Relaxed crystal structures

PrOs2 (Fd-3m), relaxed in PBE:
{"group": "Fd-3m", "origin": 2, "cell": {"a": 7.734}, "sites": [["Pr", "8a", 0.125, 0.125, 0.125], ["Os", "16d", 0.5, 0.5, 0.5]]}

TaCr2 (Fd-3m), relaxed in PBE:
{"group": "Fd-3m", "origin": 2, "cell": {"a": 6.931}, "sites": [["Ta", "8a", 0.125, 0.125, 0.125], ["Cr", "16d", 0.5, 0.5, 0.5]]}

ZrIr2 (Fd-3m), relaxed in PBE:
{"group": "Fd-3m", "origin": 2, "cell": {"a": 7.423}, "sites": [["Zr", "8a", 0.125, 0.125, 0.125], ["Ir", "16d", 0.5, 0.5, 0.5]]}

TaMn2 (Fd-3m), relaxed in PBE:
{"group": "Fd-3m", "origin": 2, "cell": {"a": 6.823}, "sites": [["Ta", "8a", 0.125, 0.125, 0.125], ["Mn", "16d", 0.5, 0.5, 0.5]]}

TaMn2 (Fd-3m), no spin, relaxed in PBE:
{"group": "Fd-3m", "origin": 2, "cell": {"a": 6.801}, "sites": [["Ta", "8a", 0.125, 0.125, 0.125], ["Mn", "16d", 0.5, 0.5, 0.5]]}

WMn2 (Fd-3m), relaxed in PBE:
{"group": "Fd-3m", "origin": 2, "cell": {"a": 6.677}, "sites": [["W", "8a", 0.125, 0.125, 0.125], ["Mn", "16d", 0.5, 0.5, 0.5]]}

WFe2 (Fd-3m), relaxed in PBE:
{"group": "Fd-3m", "origin": 2, "cell": {"a": 6.663}, "sites": [["W", "8a", 0.125, 0.125, 0.125], ["Fe", "16d", 0.5, 0.5, 0.5]]}

ReMn2 (Fd-3m), relaxed in PBE:
{"group": "Fd-3m", "origin": 2, "cell": {"a": 6.597}, "sites": [["Re", "8a", 0.125, 0.125, 0.125], ["Mn", "16d", 0.5, 0.5, 0.5]]}

ReMn2 (Cmcm), relaxed in PBE:
{"group": "Cmcm", "cell": {"a": 7.872, "b": 4.435, "c": 4.197}, "sites": [["Re", "4c", 0, 0.3145, 0.25], ["Mn", "8g", 0.3263, 0.3283, 0.25]]}

Mn2Os (Fd-3m), relaxed in PBE:
{"group": "Fd-3m", "origin": 2, "cell": {"a": 6.578}, "sites": [["Os", "8a", 0.125, 0.125, 0.125], ["Mn", "16d", 0.5, 0.5, 0.5]]}

ReBe2 (Fd-3m), relaxed in PBE:
{"group": "Fd-3m", "origin": 2, "cell": {"a": 6.183}, "sites": [["Re", "8a", 0.125, 0.125, 0.125], ["Be", "16d", 0.5, 0.5, 0.5]]}

Cr2Os (Fd-3m), relaxed in PBE:
{"group": "Fd-3m", "origin": 2, "cell": {"a": 6.669}, "sites": [["Os", "8a", 0.125, 0.125, 0.125], ["Cr", "16d", 0.5, 0.5, 0.5]]}

ReMn2 (P63/mmc), relaxed in PBE:
{"group": "P6_3/mmc", "cell": {"a": 4.652, "c": 7.648}, "sites": [["Re", "4f", "1/3", "2/3", 0.0679], ["Mn", "2a", 0, 0, 0], ["Mn", "6h", 0.8259, 0.6518, 0.25]]}
